Relaxed structures: Pm-3m SrTiO3(100) on Pbam Bi2Al4O9(010)

6 cells of SrTiO3(100) on 2 of Bi2Al4O9(010), with [010] along [100]; the film is strained by −1.4% and −3.0% in the plane and +1.6% along its normal. The learned potential PET-MAD placed the film on the substrate, for up to three pairs of terminations. DFT then relaxed up to 6 Å on each side of the interface, with the rest of the substrate held and the rest of the film rigid, and the same atoms of each slab alone.

The interface (40 Al, 20 Bi, 180 O, 30 Sr and 30 Ti atoms), relaxed in r2SCAN+rVV10:
300
Lattice="0 7.6954 0 -11.3532 0 0 0 0 56" pbc="T T F"
Bi -5.781 1.95 7.476
Bi -0.104 1.95 7.476
O -9.682 2.85 7.722
O -4.005 2.85 7.722
O -6.915 3.17 8.649
O -1.239 3.17 8.649
Al -8.535 2.617 9.007
Al -2.858 2.617 9.007
O -11.284 0.734 9.233
O -5.607 0.734 9.233
O -8.466 0.828 9.295
O -2.789 0.828 9.295
Al -9.864 7.62 10.161
Al -7.089 7.638 10.17
Al -4.187 7.62 10.161
Al -1.412 7.638 10.17
O -9.002 3.442 10.478
O -3.326 3.442 10.478
O -8.489 6.432 10.539
O -2.812 6.432 10.539
O -11.327 6.534 10.622
O -5.65 6.534 10.622
Bi -11.226 2.687 11.364
Bi -5.549 2.687 11.364
Al -8.586 4.877 11.379
Al -2.91 4.877 11.379
O -9.907 0.922 11.716
O -7.085 0.934 11.707
O -4.23 0.922 11.716
O -1.408 0.934 11.707
O -7.122 4.781 12.405
O -1.446 4.781 12.405
O -9.967 4.856 12.497
O -4.29 4.856 12.497
Al -8.485 1.151 12.791
Al -2.809 1.151 12.791
Bi -5.738 6.415 12.764
Bi -0.061 6.415 12.764
O -8.523 2.782 13.417
O -2.846 2.782 13.417
O -5.677 2.746 13.552
O 0 2.746 13.552
O -8.515 0 14.106
O -2.838 0 14.106
Al -9.876 3.848 14.106
Al -7.154 3.848 14.106
Al -4.199 3.848 14.106
Al -1.477 3.848 14.106
O -5.677 4.949 14.66
O 0 4.949 14.66
O -8.515 4.905 14.812
O -2.838 4.905 14.812
Bi -5.677 1.285 15.443
Bi 0 1.285 15.443
Al -8.515 6.551 15.419
Al -2.838 6.551 15.419
O -9.932 2.874 15.776
O -7.098 2.874 15.776
O -4.256 2.874 15.776
O -1.421 2.874 15.776
O -9.932 6.722 16.487
O -7.098 6.722 16.487
O -4.256 6.722 16.487
O -1.421 6.722 16.487
Al -8.515 2.703 16.844
Al -2.838 2.703 16.844
Bi -5.677 5.132 16.82
Bi 0 5.132 16.82
O -8.515 1.058 17.451
O -2.838 1.058 17.451
O -5.677 1.102 17.603
O 0 1.102 17.603
Al -9.876 0 18.157
Al -7.154 0 18.157
Al -4.199 0 18.157
Al -1.477 0 18.157
O -8.515 3.848 18.157
O -2.838 3.848 18.157
O -5.677 6.594 18.711
O 0 6.594 18.711
O -8.515 6.638 18.863
O -2.838 6.638 18.863
Bi -5.677 2.563 19.494
Bi 0 2.563 19.494
Al -8.515 4.992 19.47
Al -2.838 4.992 19.47
O -9.932 0.974 19.827
O -7.098 0.974 19.827
O -4.256 0.974 19.827
O -1.421 0.974 19.827
O -9.932 4.821 20.538
O -7.098 4.821 20.538
O -4.256 4.821 20.538
O -1.421 4.821 20.538
Al -8.515 1.145 20.894
Al -2.838 1.145 20.894
Bi -5.677 6.411 20.87
Bi 0 6.411 20.87
O -8.515 2.79 21.502
O -2.838 2.79 21.502
O -5.677 2.746 21.653
O 0 2.746 21.653
O -8.515 0 22.208
O -2.838 0 22.208
Al -9.876 3.848 22.208
Al -7.154 3.848 22.208
Al -4.199 3.848 22.208
Al -1.477 3.848 22.208
O -5.665 4.936 22.807
O 0.001 4.942 22.775
O -8.52 4.916 22.913
O -2.846 4.896 22.903
Al -2.805 6.53 23.506
Al -8.503 6.555 23.521
Bi -11.344 1.317 23.563
Bi -5.783 1.268 23.558
O -4.278 2.742 23.757
O -9.903 2.88 23.896
O -7.129 2.91 23.931
O -1.439 2.919 23.925
O -4.237 6.735 24.562
O -1.411 6.694 24.636
O -9.883 6.82 24.62
O -7.111 6.758 24.606
Al -2.939 2.749 24.888
Bi -11.196 5.009 24.974
Bi -5.645 5.035 24.967
Al -8.524 2.82 25.063
O -5.667 1.139 25.723
O -11.33 1.218 25.67
O -2.828 1.205 25.77
O -3.513 4.133 25.804
O -8.462 1.222 25.851
Al -4.233 0.015 26.102
Al -1.395 0.078 26.109
Al -9.849 0.081 26.185
O -8.663 4.148 26.184
Al -7.093 7.666 26.193
O -5.623 6.765 26.937
O -1.022 4.592 27.034
O -2.826 6.786 27.03
Al -2.715 4.96 27.061
O -8.487 6.8 27.129
O -11.28 7.078 27.06
Al -8.544 5.066 27.683
O -3.157 4.517 28.705
O -7.12 4.605 28.699
Bi -0.532 5.866 28.704
O -10.004 4.772 28.771
Bi -4.945 6.191 29.117
O -4.823 0.516 30.201
Ti -2.922 4.241 30.53
Ti -6.821 4.262 30.48
O -1.064 0.552 30.625
O -1.012 4.358 30.637
O -10.432 2.439 30.728
Ti -10.355 4.239 30.672
O -4.889 4.441 30.722
O -3.019 6.334 30.669
O -6.621 6.355 30.675
O -8.581 0.511 30.811
Ti -2.916 0.525 30.84
O -6.701 2.443 30.779
O -3.001 2.44 30.839
Ti -10.483 0.497 30.925
Ti -6.734 0.564 30.872
O -10.529 6.342 30.864
O -8.571 4.391 31.077
Sr -1.054 2.503 32.648
Sr -1.054 6.201 32.646
O -6.549 0.519 32.674
O -3.029 0.486 32.656
O -10.553 0.595 32.718
Sr -8.58 2.48 32.736
Sr -4.828 2.561 32.675
O -10.575 4.326 32.726
O -2.91 4.402 32.705
Sr -8.578 6.247 32.697
Sr -4.819 6.186 32.712
O -6.654 4.391 32.781
O -8.598 0.508 34.603
O -1.044 0.515 34.649
Ti -6.71 4.371 34.643
Ti -10.504 0.518 34.742
Ti -2.933 0.517 34.732
O -4.816 0.559 34.725
O -10.49 2.437 34.731
O -6.742 2.432 34.696
O -2.902 2.434 34.654
O -4.806 4.343 34.727
Ti -10.503 4.363 34.661
O -8.614 4.393 34.687
Ti -2.923 4.365 34.652
O -1.039 4.387 34.731
O -10.501 6.309 34.672
O -6.688 6.316 34.709
O -2.949 6.308 34.692
Ti -6.696 0.522 34.751
O -10.496 0.523 36.668
O -6.712 0.523 36.668
O -2.927 0.523 36.668
Sr -8.604 2.446 36.668
Sr -4.82 2.446 36.668
Sr -1.035 2.446 36.668
O -10.496 4.37 36.668
O -6.712 4.37 36.668
O -2.927 4.37 36.668
Sr -8.604 6.294 36.668
Sr -4.82 6.294 36.668
Sr -1.035 6.294 36.668
Ti -10.496 0.523 38.651
O -8.604 0.523 38.651
Ti -6.712 0.523 38.651
O -4.82 0.523 38.651
Ti -2.927 0.523 38.651
O -1.035 0.523 38.651
O -10.496 2.446 38.651
O -6.712 2.446 38.651
O -2.927 2.446 38.651
Ti -10.496 4.37 38.651
O -8.604 4.37 38.651
Ti -6.712 4.37 38.651
O -4.82 4.37 38.651
Ti -2.927 4.37 38.651
O -1.035 4.37 38.651
O -10.496 6.294 38.651
O -6.712 6.294 38.651
O -2.927 6.294 38.651
O -10.496 0.523 40.633
O -6.712 0.523 40.633
O -2.927 0.523 40.633
Sr -8.604 2.446 40.633
Sr -4.82 2.446 40.633
Sr -1.035 2.446 40.633
O -10.496 4.37 40.633
O -6.712 4.37 40.633
O -2.927 4.37 40.633
Sr -8.604 6.294 40.633
Sr -4.82 6.294 40.633
Sr -1.035 6.294 40.633
Ti -10.496 0.523 42.616
O -8.604 0.523 42.616
Ti -6.712 0.523 42.616
O -4.82 0.523 42.616
Ti -2.927 0.523 42.616
O -1.035 0.523 42.616
O -10.496 2.446 42.616
O -6.712 2.446 42.616
O -2.927 2.446 42.616
Ti -10.496 4.37 42.616
O -8.604 4.37 42.616
Ti -6.712 4.37 42.616
O -4.82 4.37 42.616
Ti -2.927 4.37 42.616
O -1.035 4.37 42.616
O -10.496 6.294 42.616
O -6.712 6.294 42.616
O -2.927 6.294 42.616
Sr -8.603 2.447 44.547
Sr -4.818 2.447 44.547
Sr -1.034 2.447 44.547
Sr -8.603 6.295 44.547
Sr -4.818 6.295 44.547
Sr -1.034 6.295 44.547
O -10.496 0.521 44.579
O -6.712 0.521 44.579
O -2.928 0.521 44.579
O -10.496 4.369 44.579
O -6.712 4.369 44.579
O -2.928 4.369 44.579
Ti -10.496 0.524 46.61
O -8.604 0.518 46.564
Ti -6.711 0.524 46.61
O -4.819 0.518 46.564
Ti -2.927 0.524 46.61
O -1.035 0.518 46.564
O -10.496 2.444 46.574
O -6.712 2.444 46.574
O -2.927 2.444 46.574
Ti -10.496 4.372 46.61
O -8.604 4.366 46.564
Ti -6.711 4.372 46.61
O -4.819 4.366 46.564
Ti -2.927 4.372 46.61
O -1.035 4.366 46.564
O -10.496 6.292 46.574
O -6.712 6.292 46.574
O -2.927 6.292 46.574
Sr -8.602 2.448 48.367
Sr -4.818 2.448 48.367
Sr -1.033 2.448 48.367
Sr -8.602 6.296 48.367
Sr -4.818 6.296 48.367
Sr -1.033 6.296 48.367
O -10.497 0.52 48.544
O -6.713 0.52 48.544
O -2.928 0.52 48.544
O -10.497 4.367 48.544
O -6.713 4.367 48.544
O -2.928 4.367 48.544

The strained slab of Pm-3m SrTiO3(100) alone (90 O, 30 Sr and 30 Ti atoms), relaxed in r2SCAN+rVV10:
150
Lattice="0 7.6954 0 -11.3532 0 0 0 0 32" pbc="T T F"
O -8.614 0.478 7.069
O -4.83 0.477 7.071
O -1.046 0.477 7.072
O -8.615 4.324 7.071
O -4.83 4.326 7.071
O -1.046 4.325 7.07
Ti -10.51 0.548 7.232
Ti -6.726 0.548 7.232
Ti -2.942 0.546 7.232
O -10.507 2.411 7.201
O -6.721 2.411 7.202
O -2.938 2.411 7.204
Ti -10.511 4.395 7.232
Ti -6.726 4.396 7.232
Ti -2.942 4.394 7.232
O -10.506 6.259 7.204
O -6.723 6.259 7.203
O -2.937 6.259 7.201
Sr -4.833 2.449 9.002
Sr -1.048 2.449 9.002
Sr -8.617 2.45 9.002
Sr -8.617 6.297 9.003
Sr -4.833 6.297 9.001
Sr -1.048 6.297 9.002
O -10.507 0.507 9.099
O -6.725 0.507 9.099
O -2.94 0.505 9.099
O -10.509 4.353 9.099
O -6.724 4.354 9.099
O -2.939 4.356 9.099
Ti -10.509 0.521 11.094
O -8.617 0.486 11.074
Ti -6.725 0.522 11.093
O -4.833 0.519 11.073
Ti -2.941 0.522 11.094
O -1.048 0.51 11.073
O -10.495 2.434 11.091
O -6.743 2.434 11.091
O -2.935 2.434 11.09
O -4.832 4.339 11.073
O -1.048 4.347 11.073
Ti -10.51 4.37 11.094
O -8.617 4.371 11.073
Ti -6.725 4.37 11.093
Ti -2.941 4.367 11.093
O -10.522 6.281 11.09
O -6.706 6.281 11.09
O -2.945 6.281 11.091
O -10.509 0.514 13.049
O -6.725 0.514 13.049
O -2.941 0.514 13.049
Sr -8.617 2.438 13.049
Sr -4.833 2.438 13.049
Sr -1.048 2.438 13.049
O -10.509 4.362 13.049
O -6.725 4.362 13.049
O -2.941 4.362 13.049
Sr -8.617 6.286 13.049
Sr -4.833 6.286 13.049
Sr -1.048 6.286 13.049
Ti -10.509 0.514 15.031
O -8.617 0.514 15.031
Ti -6.725 0.514 15.031
O -4.833 0.514 15.031
Ti -2.941 0.514 15.031
O -1.048 0.514 15.031
O -10.509 2.438 15.031
O -6.725 2.438 15.031
O -2.941 2.438 15.031
Ti -10.509 4.362 15.031
O -8.617 4.362 15.031
Ti -6.725 4.362 15.031
O -4.833 4.362 15.031
Ti -2.941 4.362 15.031
O -1.048 4.362 15.031
O -10.509 6.286 15.031
O -6.725 6.286 15.031
O -2.941 6.286 15.031
O -10.509 0.514 17.014
O -6.725 0.514 17.014
O -2.941 0.514 17.014
Sr -8.617 2.438 17.014
Sr -4.833 2.438 17.014
Sr -1.048 2.438 17.014
O -10.509 4.362 17.014
O -6.725 4.362 17.014
O -2.941 4.362 17.014
Sr -8.617 6.286 17.014
Sr -4.833 6.286 17.014
Sr -1.048 6.286 17.014
Ti -10.509 0.514 18.996
O -8.617 0.514 18.996
Ti -6.725 0.514 18.996
O -4.833 0.514 18.996
Ti -2.941 0.514 18.996
O -1.048 0.514 18.996
O -10.509 2.438 18.996
O -6.725 2.438 18.996
O -2.941 2.438 18.996
Ti -10.509 4.362 18.996
O -8.617 4.362 18.996
Ti -6.725 4.362 18.996
O -4.833 4.362 18.996
Ti -2.941 4.362 18.996
O -1.048 4.362 18.996
O -10.509 6.286 18.996
O -6.725 6.286 18.996
O -2.941 6.286 18.996
Sr -8.616 2.438 20.927
Sr -4.832 2.438 20.927
Sr -1.047 2.438 20.927
Sr -8.616 6.286 20.927
Sr -4.832 6.286 20.927
Sr -1.047 6.286 20.927
O -10.509 0.513 20.959
O -6.725 0.513 20.959
O -2.941 0.513 20.959
O -10.509 4.361 20.959
O -6.725 4.361 20.959
O -2.941 4.361 20.959
O -8.617 0.51 22.945
O -4.833 0.51 22.945
O -1.048 0.51 22.945
O -8.617 4.358 22.945
O -4.833 4.358 22.945
O -1.048 4.358 22.945
Ti -10.509 0.516 22.99
Ti -6.725 0.516 22.99
Ti -2.94 0.516 22.99
O -10.509 2.436 22.954
O -6.725 2.436 22.954
O -2.94 2.436 22.954
Ti -10.509 4.364 22.99
Ti -6.725 4.364 22.99
Ti -2.94 4.364 22.99
O -10.509 6.283 22.954
O -6.725 6.283 22.954
O -2.94 6.283 22.954
Sr -8.615 2.44 24.748
Sr -4.831 2.44 24.748
Sr -1.046 2.44 24.748
Sr -8.615 6.288 24.748
Sr -4.831 6.288 24.748
Sr -1.046 6.288 24.748
O -10.51 0.512 24.925
O -6.726 0.512 24.925
O -2.941 0.512 24.925
O -10.51 4.359 24.925
O -6.726 4.359 24.925
O -2.941 4.359 24.925

The interface (40 Al, 20 Bi, 180 O, 30 Sr and 30 Ti atoms), relaxed in r2SCAN+rVV10:
300
Lattice="0 7.6954 0 -11.3532 0 0 0 0 56" pbc="T T F"
Bi -5.781 1.95 7.184
Bi -0.104 1.95 7.184
O -9.682 2.85 7.43
O -4.005 2.85 7.43
O -6.915 3.17 8.357
O -1.239 3.17 8.357
Al -8.535 2.617 8.715
Al -2.858 2.617 8.715
O -11.284 0.734 8.941
O -5.607 0.734 8.941
O -8.466 0.828 9.004
O -2.789 0.828 9.004
Al -9.864 7.62 9.869
Al -7.089 7.638 9.878
Al -4.187 7.62 9.869
Al -1.412 7.638 9.878
O -9.002 3.442 10.186
O -3.326 3.442 10.186
O -8.489 6.432 10.247
O -2.812 6.432 10.247
O -11.327 6.534 10.33
O -5.65 6.534 10.33
Bi -11.226 2.687 11.072
Bi -5.549 2.687 11.072
Al -8.586 4.877 11.087
Al -2.91 4.877 11.087
O -9.907 0.922 11.424
O -7.085 0.934 11.415
O -4.23 0.922 11.424
O -1.408 0.934 11.415
O -7.122 4.781 12.114
O -1.446 4.781 12.114
O -9.967 4.856 12.205
O -4.29 4.856 12.205
Al -8.485 1.151 12.499
Al -2.809 1.151 12.499
Bi -5.738 6.415 12.472
Bi -0.061 6.415 12.472
O -8.523 2.782 13.125
O -2.846 2.782 13.125
O -5.677 2.746 13.26
O 0 2.746 13.26
O -8.515 0 13.814
O -2.838 0 13.814
Al -9.876 3.848 13.814
Al -7.154 3.848 13.814
Al -4.199 3.848 13.814
Al -1.477 3.848 13.814
O -5.677 4.949 14.368
O 0 4.949 14.368
O -8.515 4.905 14.52
O -2.838 4.905 14.52
Al -8.515 6.551 15.127
Al -2.838 6.551 15.127
Bi -5.677 1.285 15.151
Bi 0 1.285 15.151
O -9.932 2.874 15.484
O -7.098 2.874 15.484
O -4.256 2.874 15.484
O -1.421 2.874 15.484
O -9.932 6.722 16.195
O -7.098 6.722 16.195
O -4.256 6.722 16.195
O -1.421 6.722 16.195
Bi -5.677 5.132 16.528
Bi 0 5.132 16.528
Al -8.515 2.703 16.552
Al -2.838 2.703 16.552
O -8.515 1.058 17.159
O -2.838 1.058 17.159
O -5.677 1.102 17.311
O 0 1.102 17.311
Al -9.876 0 17.865
Al -7.154 0 17.865
Al -4.199 0 17.865
Al -1.477 0 17.865
O -8.515 3.848 17.865
O -2.838 3.848 17.865
O -5.677 6.594 18.419
O 0 6.594 18.419
O -8.515 6.638 18.571
O -2.838 6.638 18.571
Bi -5.677 2.563 19.202
Bi 0 2.563 19.202
Al -8.515 4.992 19.178
Al -2.838 4.992 19.178
O -9.932 0.974 19.535
O -7.098 0.974 19.535
O -4.256 0.974 19.535
O -1.421 0.974 19.535
O -9.932 4.821 20.246
O -7.098 4.821 20.246
O -4.256 4.821 20.246
O -1.421 4.821 20.246
Al -8.515 1.145 20.602
Al -2.838 1.145 20.602
Bi -5.677 6.411 20.578
Bi 0 6.411 20.578
O -8.515 2.79 21.21
O -2.838 2.79 21.21
O -5.677 2.746 21.361
O 0 2.746 21.361
O -8.515 0 21.916
O -2.838 0 21.916
Al -9.876 3.848 21.916
Al -7.154 3.848 21.916
Al -4.199 3.848 21.916
Al -1.477 3.848 21.916
O -5.675 4.944 22.497
O 0 4.944 22.498
O -8.516 4.901 22.588
O -2.839 4.892 22.599
Al -8.514 6.524 23.192
Al -2.838 6.525 23.185
Bi -11.322 1.339 23.315
Bi -5.716 1.335 23.311
O -9.912 2.919 23.64
O -7.122 2.918 23.64
O -4.259 2.876 23.588
O -1.422 2.885 23.598
O -9.91 6.697 24.282
O -7.119 6.695 24.28
O -4.245 6.722 24.251
O -1.432 6.719 24.254
Al -2.846 2.8 24.68
Bi -5.661 5.056 24.673
Bi -0.004 5.06 24.671
Al -8.517 2.818 24.789
O -8.514 1.148 25.431
O -2.839 1.178 25.408
O -11.346 1.129 25.478
O -5.685 1.126 25.477
O -2.882 4.174 25.727
Al -9.897 7.656 25.841
Al -7.133 7.651 25.839
Al -4.228 7.685 25.801
Al -1.451 7.686 25.801
O -8.523 4.108 25.955
O -5.659 6.654 26.484
O -0.016 6.663 26.487
O -8.516 6.815 26.814
O -2.839 6.858 26.77
Al -2.849 5.083 27.21
Al -8.524 5.074 27.446
O -4.17 4.801 28.329
O -1.498 4.763 28.277
O -9.934 4.83 28.515
O -7.113 4.838 28.517
Bi -5.578 6.215 28.704
Bi -0.126 6.198 28.694
Sr -2.885 4.161 30.747
O -0.837 5.97 30.847
O -4.953 5.968 30.856
O -8.573 2.115 31.042
O -4.78 2.138 30.985
O -1.013 2.138 30.987
Sr -10.374 4.016 31.019
Sr -6.768 4.024 31.013
Sr -2.892 0.312 31.15
O -8.575 6.137 31.07
Sr -10.407 0.302 31.257
Sr -6.744 0.301 31.254
O -2.896 5.996 32.691
O -4.772 0.221 32.924
O -1.017 0.221 32.925
Ti -4.774 2.21 32.867
Ti -1.02 2.21 32.872
O -8.569 4.094 32.94
O -4.787 4.094 32.931
O -1.013 4.095 32.927
Ti -8.573 6.012 32.928
O -2.897 2.13 32.999
O -10.473 2.166 32.999
Ti -8.572 2.182 32.976
O -6.674 2.156 33
O -10.479 6.012 33.008
O -6.668 6.021 33.007
Ti -4.788 6.007 32.972
Ti -1.003 6.006 32.971
O -8.578 0.257 33.074
O -4.714 6.007 34.901
O -1.08 6.006 34.901
Sr -10.466 0.261 34.976
Sr -6.682 0.262 34.975
Sr -2.898 0.298 34.964
O -8.574 2.206 34.967
O -4.785 2.167 34.96
O -1.008 2.168 34.959
Sr -2.898 4.045 34.955
Sr -10.462 4.083 34.967
Sr -6.684 4.082 34.967
O -8.574 5.994 34.979
O -8.574 0.245 36.918
O -4.79 0.245 36.918
O -1.005 0.245 36.918
O -10.466 2.169 36.918
Ti -8.574 2.169 36.918
O -6.682 2.169 36.918
Ti -4.79 2.169 36.918
O -2.898 2.169 36.918
Ti -1.005 2.169 36.918
O -8.574 4.093 36.918
O -4.79 4.093 36.918
O -1.005 4.093 36.918
O -10.466 6.017 36.918
Ti -8.574 6.017 36.918
O -6.682 6.017 36.918
Ti -4.79 6.017 36.918
O -2.898 6.017 36.918
Ti -1.005 6.017 36.918
Sr -10.466 0.245 38.9
Sr -6.682 0.245 38.9
Sr -2.898 0.245 38.9
O -8.574 2.169 38.9
O -4.79 2.169 38.9
O -1.005 2.169 38.9
Sr -10.466 4.093 38.9
Sr -6.682 4.093 38.9
Sr -2.898 4.093 38.9
O -8.574 6.017 38.9
O -4.79 6.017 38.9
O -1.005 6.017 38.9
O -8.574 0.245 40.882
O -4.79 0.245 40.882
O -1.005 0.245 40.882
O -10.466 2.169 40.882
Ti -8.574 2.169 40.882
O -6.682 2.169 40.882
Ti -4.79 2.169 40.882
O -2.898 2.169 40.882
Ti -1.005 2.169 40.882
O -8.574 4.093 40.882
O -4.79 4.093 40.882
O -1.005 4.093 40.882
O -10.466 6.017 40.882
Ti -8.574 6.017 40.882
O -6.682 6.017 40.882
Ti -4.79 6.017 40.882
O -2.898 6.017 40.882
Ti -1.005 6.017 40.882
Sr -10.466 0.245 42.865
Sr -6.682 0.245 42.865
Sr -2.898 0.245 42.865
O -8.574 2.169 42.865
O -4.79 2.169 42.865
O -1.005 2.169 42.865
Sr -10.466 4.093 42.865
Sr -6.682 4.093 42.865
Sr -2.898 4.093 42.865
O -8.574 6.017 42.865
O -4.79 6.017 42.865
O -1.005 6.017 42.865
O -8.568 0.248 44.828
O -4.783 0.248 44.828
O -0.999 0.248 44.828
O -10.463 2.175 44.841
Ti -8.58 2.164 44.814
O -6.679 2.175 44.841
Ti -4.796 2.164 44.814
O -2.895 2.175 44.841
Ti -1.012 2.164 44.814
O -8.568 4.096 44.828
O -4.783 4.096 44.828
O -0.999 4.096 44.828
O -10.463 6.023 44.841
Ti -8.58 6.012 44.814
O -6.679 6.023 44.841
Ti -4.796 6.012 44.814
O -2.895 6.023 44.841
Ti -1.012 6.012 44.814
O -8.572 2.168 46.808
O -4.787 2.168 46.808
O -1.003 2.168 46.808
O -8.572 6.016 46.808
O -4.787 6.016 46.808
O -1.003 6.016 46.808
Sr -10.468 0.244 46.895
Sr -6.683 0.244 46.895
Sr -2.899 0.244 46.895
Sr -10.468 4.092 46.895
Sr -6.683 4.092 46.895
Sr -2.899 4.092 46.895
O -8.566 0.243 48.724
O -4.781 0.243 48.724
O -0.997 0.243 48.724
Ti -8.578 2.171 48.671
Ti -4.793 2.171 48.671
Ti -1.009 2.171 48.671
O -8.566 4.091 48.724
O -4.781 4.091 48.724
O -0.997 4.091 48.724
Ti -8.578 6.018 48.671
Ti -4.793 6.018 48.671
Ti -1.009 6.018 48.671
O -10.459 2.166 48.84
O -6.675 2.166 48.84
O -2.89 2.166 48.84
O -10.459 6.014 48.84
O -6.675 6.014 48.84
O -2.89 6.014 48.84

The strained slab of Pm-3m SrTiO3(100) alone (90 O, 30 Sr and 30 Ti atoms), relaxed in r2SCAN+rVV10:
150
Lattice="0 7.6954 0 -11.3532 0 0 0 0 32" pbc="T T F"
O -8.583 2.169 7.069
O -4.798 2.169 7.069
O -1.014 2.169 7.069
O -8.583 6.017 7.069
O -4.798 6.017 7.069
O -1.014 6.017 7.069
Sr -10.476 0.246 7.249
Sr -6.692 0.246 7.249
Sr -2.907 0.246 7.249
Sr -10.476 4.093 7.249
Sr -6.692 4.093 7.249
Sr -2.907 4.093 7.249
O -8.583 0.245 9.043
O -4.798 0.245 9.043
O -1.014 0.245 9.043
Ti -8.584 2.169 9.007
Ti -4.8 2.169 9.007
Ti -1.015 2.169 9.007
O -8.583 4.093 9.043
O -4.798 4.093 9.043
O -1.014 4.093 9.043
Ti -8.584 6.017 9.007
Ti -4.8 6.017 9.007
Ti -1.015 6.017 9.007
O -10.475 2.169 9.052
O -6.691 2.169 9.052
O -2.906 2.169 9.052
O -10.475 6.016 9.052
O -6.691 6.016 9.052
O -2.906 6.016 9.052
O -8.583 2.17 11.032
O -4.799 2.17 11.032
O -1.014 2.17 11.032
O -8.583 6.017 11.032
O -4.799 6.017 11.032
O -1.014 6.017 11.032
Sr -10.476 0.246 11.068
Sr -6.691 0.246 11.068
Sr -2.907 0.246 11.068
Sr -10.476 4.093 11.068
Sr -6.691 4.093 11.068
Sr -2.907 4.093 11.068
O -8.583 0.246 13.002
O -4.799 0.246 13.002
O -1.014 0.246 13.002
O -10.475 2.17 13.002
Ti -8.583 2.17 13.002
O -6.691 2.17 13.002
Ti -4.799 2.17 13.002
O -2.907 2.17 13.002
Ti -1.014 2.17 13.002
O -8.583 4.094 13.002
O -4.799 4.094 13.002
O -1.014 4.094 13.002
O -10.475 6.017 13.002
Ti -8.583 6.017 13.002
O -6.691 6.017 13.002
Ti -4.799 6.017 13.002
O -2.907 6.017 13.002
Ti -1.014 6.017 13.002
Sr -10.475 0.246 14.985
Sr -6.691 0.246 14.985
Sr -2.907 0.246 14.985
O -8.583 2.17 14.985
O -4.799 2.17 14.985
O -1.014 2.17 14.985
Sr -10.475 4.094 14.985
Sr -6.691 4.094 14.985
Sr -2.907 4.094 14.985
O -8.583 6.017 14.985
O -4.799 6.017 14.985
O -1.014 6.017 14.985
O -8.583 0.246 16.967
O -4.799 0.246 16.967
O -1.014 0.246 16.967
O -10.475 2.17 16.967
Ti -8.583 2.17 16.967
O -6.691 2.17 16.967
Ti -4.799 2.17 16.967
O -2.907 2.17 16.967
Ti -1.014 2.17 16.967
O -8.583 4.094 16.967
O -4.799 4.094 16.967
O -1.014 4.094 16.967
O -10.475 6.017 16.967
Ti -8.583 6.017 16.967
O -6.691 6.017 16.967
Ti -4.799 6.017 16.967
O -2.907 6.017 16.967
Ti -1.014 6.017 16.967
Sr -10.475 0.246 18.95
Sr -6.691 0.246 18.95
Sr -2.907 0.246 18.95
O -8.583 2.17 18.95
O -4.799 2.17 18.95
O -1.014 2.17 18.95
Sr -10.475 4.094 18.95
Sr -6.691 4.094 18.95
Sr -2.907 4.094 18.95
O -8.583 6.017 18.95
O -4.799 6.017 18.95
O -1.014 6.017 18.95
O -8.577 0.249 20.913
O -4.792 0.249 20.913
O -1.008 0.249 20.913
O -10.473 2.176 20.926
Ti -8.589 2.165 20.899
O -6.688 2.176 20.926
Ti -4.805 2.165 20.899
O -2.904 2.176 20.926
Ti -1.021 2.165 20.899
O -8.577 4.097 20.913
O -4.792 4.097 20.913
O -1.008 4.097 20.913
O -10.473 6.024 20.926
Ti -8.589 6.013 20.899
O -6.688 6.024 20.926
Ti -4.805 6.013 20.899
O -2.904 6.024 20.926
Ti -1.021 6.013 20.899
O -8.581 2.169 22.892
O -4.796 2.169 22.892
O -1.012 2.169 22.892
O -8.581 6.017 22.892
O -4.796 6.017 22.892
O -1.012 6.017 22.892
Sr -10.477 0.244 22.98
Sr -6.692 0.244 22.98
Sr -2.908 0.244 22.98
Sr -10.477 4.092 22.98
Sr -6.692 4.092 22.98
Sr -2.908 4.092 22.98
O -8.575 0.244 24.809
O -4.79 0.244 24.809
O -1.006 0.244 24.809
Ti -8.587 2.171 24.756
Ti -4.802 2.171 24.756
Ti -1.018 2.171 24.756
O -8.575 4.092 24.809
O -4.79 4.092 24.809
O -1.006 4.092 24.809
Ti -8.587 6.019 24.756
Ti -4.802 6.019 24.756
Ti -1.018 6.019 24.756
O -10.468 2.167 24.925
O -6.684 2.167 24.925
O -2.899 2.167 24.925
O -10.468 6.015 24.925
O -6.684 6.015 24.925
O -2.899 6.015 24.925
